Relaxed crystal structures

Ca2Ni3O8 (C2/m), relaxed in r2SCAN+U:
{"group": "C2/m", "cell": {"a": 10.896, "b": 5.728, "c": 4.876, "beta": 109.31}, "sites": [["Ca", "4i", 0.2768, 0, 0.8335], ["Ni", "2a", 0, 0, 0], ["Ni", "4h", 0, 0.2528, 0.5], ["O", "4i", 0.0944, 0, 0.3995], ["O", "4i", 0.3989, 0, 0.5385], ["O", "8j", 0.0987, 0.2231, 0.8891]]}

BaNiO3 (P63/mmc), relaxed in r2SCAN+U:
{"group": "P6_3/mmc", "cell": {"a": 5.65, "c": 4.779}, "sites": [["Ba", "2d", "1/3", "2/3", 0.75], ["Ni", "2a", 0, 0, 0], ["O", "6h", 0.1469, 0.2938, 0.25]]}

BaNiO2 (Cmcm), relaxed in r2SCAN+U:
{"group": "Cmcm", "cell": {"a": 5.73, "b": 9.231, "c": 4.749}, "sites": [["Ba", "4c", 0, 0.3456, 0.25], ["Ni", "4a", 0, 0, 0], ["O", "8g", 0.2196, 0.0804, 0.25]]}

Ba5Ni3Ti2O15 (P-3m1), relaxed in r2SCAN+U:
{"group": "P-3m1", "cell": {"a": 5.632, "c": 11.495}, "sites": [["Ba", "1a", 0, 0, 0], ["Ba", "2d", "1/3", "2/3", 0.7919], ["Ba", "2d", "1/3", "2/3", 0.402], ["Ti", "2d", "1/3", "2/3", 0.0989], ["Ni", "1b", 0, 0, 0.5], ["Ni", "2c", 0, 0, 0.287], ["O", "3e", 0.5, 0, 0], ["O", "6i", 0.1663, 0.8337, 0.1984], ["O", "6i", 0.1448, 0.8552, 0.6053]]}

Ba5Ni3Ga2O14 (P-3m1), relaxed in r2SCAN+U:
{"group": "P-3m1", "cell": {"a": 5.661, "c": 11.869}, "sites": [["Ba", "1a", 0, 0, 0], ["Ba", "2d", "1/3", "2/3", 0.7795], ["Ba", "2d", "1/3", "2/3", 0.4105], ["Ga", "2d", "1/3", "2/3", 0.1362], ["Ni", "1b", 0, 0, 0.5], ["Ni", "2c", 0, 0, 0.2931], ["O", "2d", "1/3", "2/3", 0.9884], ["O", "6i", 0.1602, 0.8398, 0.2027], ["O", "6i", 0.1446, 0.8554, 0.6016]]}

Sr5Ni3Ga2O14 (C2), relaxed in r2SCAN:
{"group": "C2", "cell": {"a": 9.611, "b": 5.386, "c": 11.281, "beta": 93.38}, "sites": [["Sr", "2a", 0, 0, 0], ["Sr", "4c", 0.1591, 0.578, 0.5967], ["Sr", "4c", 0.1669, 0.5484, 0.2236], ["Ni", "2b", 0, 0.0818, 0.5], ["Ni", "4c", 0.0101, 0.0598, 0.2841], ["Ga", "4c", 0.1848, 0.5139, 0.8949], ["O", "4c", 0.0469, 0.3002, 0.8348], ["O", "4c", 0.0654, 0.794, 0.8017], ["O", "4c", 0.0788, 0.8487, 0.4044], ["O", "4c", 0.0807, 0.3071, 0.4004], ["O", "4c", 0.141, 0.0813, 0.6195], ["O", "4c", 0.1827, 0.0474, 0.2168], ["O", "4c", 0.2087, 0.7165, 0.0241]]}

Sr5Ni3Al2O14 (C2), relaxed in r2SCAN:
{"group": "C2", "cell": {"a": 9.53, "b": 5.332, "c": 11.141, "beta": 93.12}, "sites": [["Sr", "2a", 0, 0, 0], ["Sr", "4c", 0.1598, 0.5616, 0.6005], ["Sr", "4c", 0.1673, 0.5356, 0.2174], ["Ni", "2b", 0, 0.0653, 0.5], ["Ni", "4c", 0.0075, 0.0481, 0.2815], ["Al", "4c", 0.1911, 0.5057, 0.8971], ["O", "4c", 0.057, 0.2994, 0.8322], ["O", "4c", 0.0696, 0.7805, 0.8065], ["O", "4c", 0.0784, 0.8318, 0.4013], ["O", "4c", 0.0803, 0.2929, 0.3987], ["O", "4c", 0.1432, 0.0648, 0.6194], ["O", "4c", 0.1781, 0.0377, 0.2085], ["O", "4c", 0.2209, 0.7266, 0.0163]]}

Sr7Ni5Ga2O20 (C2), relaxed in r2SCAN+U:
{"group": "C2", "cell": {"a": 9.541, "b": 5.387, "c": 16.05, "beta": 94.51}, "sites": [["Sr", "2a", 0, 0, 0], ["Sr", "4c", 0.1731, 0.549, 0.1573], ["Sr", "4c", 0.8475, 0.5835, 0.287], ["Sr", "4c", 0.17, 0.5874, 0.4281], ["Ni", "2b", 0, 0.0906, 0.5], ["Ni", "4c", 0.0105, 0.0872, 0.3517], ["Ni", "4c", 0.0173, 0.0603, 0.2004], ["Ga", "4c", 0.8191, 0.5154, 0.0747], ["O", "4c", 0.9588, 0.2987, 0.1159], ["O", "4c", 0.9388, 0.7945, 0.1401], ["O", "4c", 0.1892, 0.0429, 0.1538], ["O", "4c", 0.2098, 0.7155, 0.0167], ["O", "4c", 0.0873, 0.8495, 0.2868], ["O", "4c", 0.0912, 0.3087, 0.2819], ["O", "4c", 0.8673, 0.0855, 0.2678], ["O", "4c", 0.9286, 0.8607, 0.4215], ["O", "4c", 0.93, 0.3206, 0.4201], ["O", "4c", 0.1564, 0.0891, 0.4376]]}

Sr7Ni5Ga2O20 (C2), relaxed in r2SCAN:
{"group": "C2", "cell": {"a": 9.539, "b": 5.385, "c": 16.049, "beta": 94.51}, "sites": [["Sr", "2a", 0, 0, 0], ["Sr", "4c", 0.1731, 0.549, 0.1573], ["Sr", "4c", 0.8475, 0.5834, 0.287], ["Sr", "4c", 0.17, 0.5872, 0.4281], ["Ni", "2b", 0, 0.0903, 0.5], ["Ni", "4c", 0.0105, 0.0871, 0.3517], ["Ni", "4c", 0.0172, 0.0602, 0.2004], ["Ga", "4c", 0.8192, 0.5159, 0.0748], ["O", "4c", 0.9588, 0.2985, 0.116], ["O", "4c", 0.9387, 0.7943, 0.1401], ["O", "4c", 0.1892, 0.0429, 0.1539], ["O", "4c", 0.2098, 0.7155, 0.0167], ["O", "4c", 0.0872, 0.8495, 0.2868], ["O", "4c", 0.0911, 0.3083, 0.2819], ["O", "4c", 0.8674, 0.0853, 0.2679], ["O", "4c", 0.9287, 0.8607, 0.4215], ["O", "4c", 0.9301, 0.3201, 0.4202], ["O", "4c", 0.1563, 0.089, 0.4376]]}

Sr6Ni4Ga2O17 (Cc), no spin, relaxed in r2SCAN+U:
{"group": "Cc", "cell": {"a": 5.508, "b": 9.367, "c": 27.339, "beta": 93.23}, "sites": [["Sr", "4a", 0.956, 0.9518, 0], ["Sr", "4a", 0.4982, 0.1458, 0.092], ["Sr", "4a", 0.9853, 0.303, 0.9074], ["Sr", "4a", 0.0302, 0.3344, 0.1665], ["Sr", "4a", 0.5007, 0.1508, 0.8301], ["Sr", "4a", 0.5152, 0.179, 0.2467], ["Ni", "4a", 0.0245, 1.0096, 0.2061], ["Ni", "4a", 1.0057, -0.0176, 0.7933], ["Ni", "4a", 0.0225, 0.9854, 0.1173], ["Ni", "4a", 0.9765, 0.9749, 0.882], ["Ga", "4a", 0.9346, 0.2969, 0.041], ["Ga", "4a", 0.4922, 0.1191, 0.9537], ["O", "4a", 0.057, 0.1294, 0.0679], ["O", "4a", 0.1781, 0.0678, 0.9324], ["O", "4a", 0.7737, 0.8934, 0.083], ["O", "4a", 0.9565, 0.8047, 0.9171], ["O", "4a", 0.2696, 0.8849, 0.0894], ["O", "4a", 0.7059, 0.0536, 0.9093], ["O", "4a", 0.6369, 0.2006, 0.009], ["O", "4a", 1.0123, 0.4072, 0.9901], ["O", "4a", 0.0217, 0.8499, 0.1672], ["O", "4a", 0.7727, 0.9009, 0.8305], ["O", "4a", 0.2594, 0.0763, 0.1659], ["O", "4a", 0.9913, 0.1307, 0.837], ["O", "4a", 0.811, 0.0801, 0.1576], ["O", "4a", 0.2179, 0.9083, 0.8418], ["O", "4a", 0.0209, 0.1682, 0.248], ["O", "4a", 0.2396, 0.9367, 0.2552], ["O", "4a", 0.7866, 0.9406, 0.246]]}

Sr6Ni4Ga2O17 (C2221), no spin, relaxed in r2SCAN+U:
{"group": "C222_1", "cell": {"a": 9.525, "b": 5.392, "c": 27.295}, "sites": [["Sr", "4b", 0, 0.9008, 0.25], ["Sr", "8c", 0.155, 0.4492, 0.342], ["Sr", "8c", 0.815, 0.4856, 0.4186], ["Sr", "4a", 0.1387, 0.5, 0.5], ["Ni", "8c", 0.9736, 0.9913, 0.4563], ["Ni", "8c", 0.9908, 0.96, 0.3676], ["Ga", "8c", 0.8102, 0.4179, 0.2941], ["O", "8c", 0.9428, 0.1978, 0.3181], ["O", "8c", 0.9192, 0.6935, 0.3325], ["O", "8c", 0.1687, 0.9418, 0.3402], ["O", "8c", 0.2077, 0.6166, 0.2596], ["O", "8c", 0.0517, 0.7494, 0.4178], ["O", "8c", 0.055, 0.2087, 0.4133], ["O", "8c", 0.8319, 0.9846, 0.4094], ["O", "8c", 0.8941, 0.7701, 0.502], ["O", "4a", 0.1222, 0, 0.5]]}

Sr6Ni4Ga2O17 (P-1), relaxed in r2SCAN+U:
{"group": "P-1", "cell": {"a": 5.492, "b": 5.389, "c": 27.334, "alpha": 89.67, "beta": 93.66, "gamma": 119.44}, "sites": [["Sr", "2i", 0.016, 0.9129, 0.2066], ["Sr", "2i", 0.3557, 0.6301, 0.299], ["Sr", "2i", 0.7011, 0.3377, 0.3751], ["Sr", "2i", 0.3414, 0.6645, 0.4581], ["Sr", "2i", 0.6732, 0.2936, 0.1147], ["Sr", "2i", 0.3232, 0.6572, 0.04], ["Ni", "1a", 0, 0, 0], ["Ni", "1b", 0, 0, 0.5], ["Ni", "2i", 0.0249, 0.0022, 0.413], ["Ni", "2i", 0.0435, 0.9842, 0.3243], ["Ni", "2i", 0.9874, 0.9628, 0.0891], ["Ga", "2i", 0.6513, 0.2449, 0.2508], ["Ga", "2i", 0.3807, 0.6113, 0.1633], ["O", "2i", 0.9295, 0.1664, 0.2746], ["O", "2i", 0.8891, 0.6412, 0.289], ["O", "2i", 0.3889, 0.1402, 0.2971], ["O", "2i", 0.4338, 0.8378, 0.2167], ["O", "2i", 0.1797, 0.8406, 0.3754], ["O", "2i", 0.1887, 0.3039, 0.3717], ["O", "2i", 0.7418, 0.8586, 0.3637], ["O", "2i", 0.8575, 0.6949, 0.455], ["O", "2i", 0.8646, 0.158, 0.4522], ["O", "2i", 0.3137, 0.1491, 0.4634], ["O", "2i", 0.1023, 0.2583, 0.1386], ["O", "2i", 0.1459, 0.7754, 0.1243], ["O", "2i", 0.6441, 0.7711, 0.1171], ["O", "2i", 0.5958, 0.4191, 0.1972], ["O", "2i", 0.8503, 0.6839, 0.0388], ["O", "2i", 0.8378, 0.1353, 0.0422], ["O", "2i", 0.2881, 0.1415, 0.0491]]}

Sr6Ni4Ga2O17 (P-6), relaxed in r2SCAN+U:
{"group": "P-6", "cell": {"a": 5.48, "c": 28.547}, "sites": [["Sr", "1a", 0, 0, 0], ["Sr", "2i", "2/3", "1/3", 0.1111], ["Sr", "2h", "1/3", "2/3", 0.1869], ["Sr", "2i", "2/3", "1/3", 0.2536], ["Sr", "2h", "1/3", "2/3", 0.3358], ["Sr", "2i", "2/3", "1/3", 0.4177], ["Sr", "1d", "1/3", "2/3", 0.5], ["Ga", "2h", "1/3", "2/3", 0.0627], ["Ga", "2g", 0, 0, 0.1195], ["Ni", "2g", 0, 0, 0.2095], ["Ni", "2g", 0, 0, 0.2935], ["Ni", "2g", 0, 0, 0.3762], ["Ni", "2g", 0, 0, 0.4587], ["O", "1c", "1/3", "2/3", 0], ["O", "6l", 0.2426, 0.9306, 0.0797], ["O", "6l", 0.8139, 0.1177, 0.1706], ["O", "6l", 0.17, 0.866, 0.2528], ["O", "6l", 0.8383, 0.1422, 0.335], ["O", "6l", 0.1582, 0.8538, 0.4175], ["O", "3k", 0.8429, 0.1473, 0.5]]}

Sr6Ni4Ga2O17 (P-6m2), no spin, relaxed in r2SCAN+U:
{"group": "P-6m2", "cell": {"a": 5.487, "c": 28.576}, "sites": [["Sr", "1a", 0, 0, 0], ["Sr", "2i", "2/3", "1/3", 0.109], ["Sr", "2h", "1/3", "2/3", 0.1855], ["Sr", "2i", "2/3", "1/3", 0.2514], ["Sr", "2h", "1/3", "2/3", 0.3358], ["Sr", "2i", "2/3", "1/3", 0.4179], ["Sr", "1d", "1/3", "2/3", 0.5], ["Ga", "2h", "1/3", "2/3", 0.0625], ["Ga", "2g", 0, 0, 0.1224], ["Ni", "2g", 0, 0, 0.2103], ["Ni", "2g", 0, 0, 0.2938], ["Ni", "2g", 0, 0, 0.3764], ["Ni", "2g", 0, 0, 0.4588], ["O", "1c", "1/3", "2/3", 0], ["O", "6n", 0.1559, 0.8441, 0.0816], ["O", "6n", 0.8449, 0.1551, 0.1715], ["O", "6n", 0.1522, 0.8478, 0.2529], ["O", "6n", 0.8484, 0.1516, 0.3352], ["O", "6n", 0.1521, 0.8479, 0.4176], ["O", "3k", 0.8479, 0.1521, 0.5]]}

Sr6Ni4Ga2O17 (C2), relaxed in r2SCAN+U:
{"group": "C2", "cell": {"a": 5.493, "b": 9.505, "c": 28.495, "beta": 93.84}, "sites": [["Sr", "2a", 0, 0.01, 0], ["Sr", "4c", 0.0249, 0.6483, 0.1097], ["Sr", "4c", 0.0453, 0.2979, 0.1842], ["Sr", "4c", 0.0621, 0.618, 0.2527], ["Sr", "4c", 0.0552, 0.2681, 0.3336], ["Sr", "4c", 0.03, 0.5869, 0.4182], ["Sr", "2b", 0, 0.2475, 0.5], ["Ga", "4c", 0.0193, 0.3375, 0.0602], ["Ga", "4c", 0.0321, -0.0021, 0.119], ["Ni", "4c", 0.0614, -0.0321, 0.2086], ["Ni", "4c", 0.0656, -0.0561, 0.2928], ["Ni", "4c", 0.0476, -0.0748, 0.3758], ["Ni", "4c", 0.017, -0.0861, 0.4586], ["O", "2a", 0, 0.2665, 0], ["O", "4c", 0.2545, 0.9438, 0.072], ["O", "4c", 1.0531, 0.1941, 0.1015], ["O", "4c", 0.7707, 0.962, 0.0704], ["O", "4c", 0.8195, 0.0557, 0.1714], ["O", "4c", 0.0521, 0.8345, 0.1619], ["O", "4c", 0.2938, 0.054, 0.1747], ["O", "4c", 0.2933, 0.8781, 0.2521], ["O", "4c", 1.0685, 0.1064, 0.2563], ["O", "4c", 0.8421, 0.8795, 0.247], ["O", "4c", 0.8327, 0.0096, 0.3313], ["O", "4c", 0.0596, 0.7832, 0.3303], ["O", "4c", 0.2865, 0.0084, 0.3414], ["O", "4c", 0.2599, 0.842, 0.4225], ["O", "4c", 0.0336, 0.0691, 0.4197], ["O", "4c", 0.8078, 0.8429, 0.4098], ["O", "2b", 0, 0.7601, 0.5], ["O", "4c", 0.2265, -0.0128, 0.5066]]}
